Relaxed crystal structures

Li4Mo4N7 (R3m), relaxed in r2SCAN:
{"group": "R3m", "cell": {"a": 5.8, "c": 15.842}, "sites": [["Mo", "3a", 0, 0, 0], ["Mo", "9b", 0.5065, 0.4935, -0.0001], ["Li", "3a", 0, 0, 0.83], ["Li", "9b", 0.5108, 0.4892, 0.8204], ["N", "3a", 0, 0, 0.393], ["N", "9b", 0.4981, 0.5019, 0.2548], ["N", "9b", 0.4972, 0.5028, 0.4121]]}

Li7Zn8N8 (F-43m), relaxed in r2SCAN:
{"group": "F-43m", "cell": {"a": 9.659}, "sites": [["Li", "4b", 0.5, 0.5, 0.5], ["Li", "24g", 0.0002, 0.25, 0.25], ["Zn", "24f", 0.237, 0, 0], ["Zn", "4c", 0.25, 0.25, 0.25], ["Zn", "4d", 0.75, 0.75, 0.75], ["N", "16e", 0.128, 0.128, 0.128], ["N", "16e", 0.6254, 0.6254, 0.6254]]}

Li14Zn12N13 (R3), relaxed in r2SCAN:
{"group": "R3", "cell": {"a": 12.372, "c": 8.406}, "sites": [["Li", "3a", 0, 0, 0], ["Zn", "9b", 0.0771, 0.3089, -0.0045], ["Zn", "9b", 0.1566, 0.6175, 0.0005], ["Zn", "9b", 0.3098, 0.2295, 0.0015], ["Zn", "9b", 0.5378, 0.1525, 0.0035], ["N", "3a", 0, 0, 0.2547], ["N", "9b", 0.0778, 0.3068, 0.2483], ["N", "9b", 0.1549, 0.616, 0.2515], ["N", "9b", 0.308, 0.2314, 0.2508], ["N", "9b", 0.5351, 0.1495, 0.2488], ["Li", "3a", 0, 0, 0.5042], ["Li", "9b", 0.0756, 0.3054, 0.4991], ["Li", "9b", 0.1606, 0.6183, 0.5084], ["Li", "9b", 0.3091, 0.2314, 0.4999], ["Li", "9b", 0.5419, 0.1612, 0.4922]]}

Li17Zn15N16 (I-43m), relaxed in r2SCAN:
{"group": "I-43m", "cell": {"a": 9.71}, "sites": [["Li", "2a", 0, 0, 0], ["Zn", "6b", 0, 0.5, 0.5], ["Zn", "24g", 0.2494, 0.2494, 0.0033], ["N", "8c", 0.1276, 0.1276, 0.1276], ["N", "24g", 0.3757, 0.3757, 0.1255], ["Li", "12e", 0.2411, 0, 0], ["Li", "12d", 0.25, 0.5, 0], ["Li", "8c", 0.2525, 0.2525, 0.2525]]}
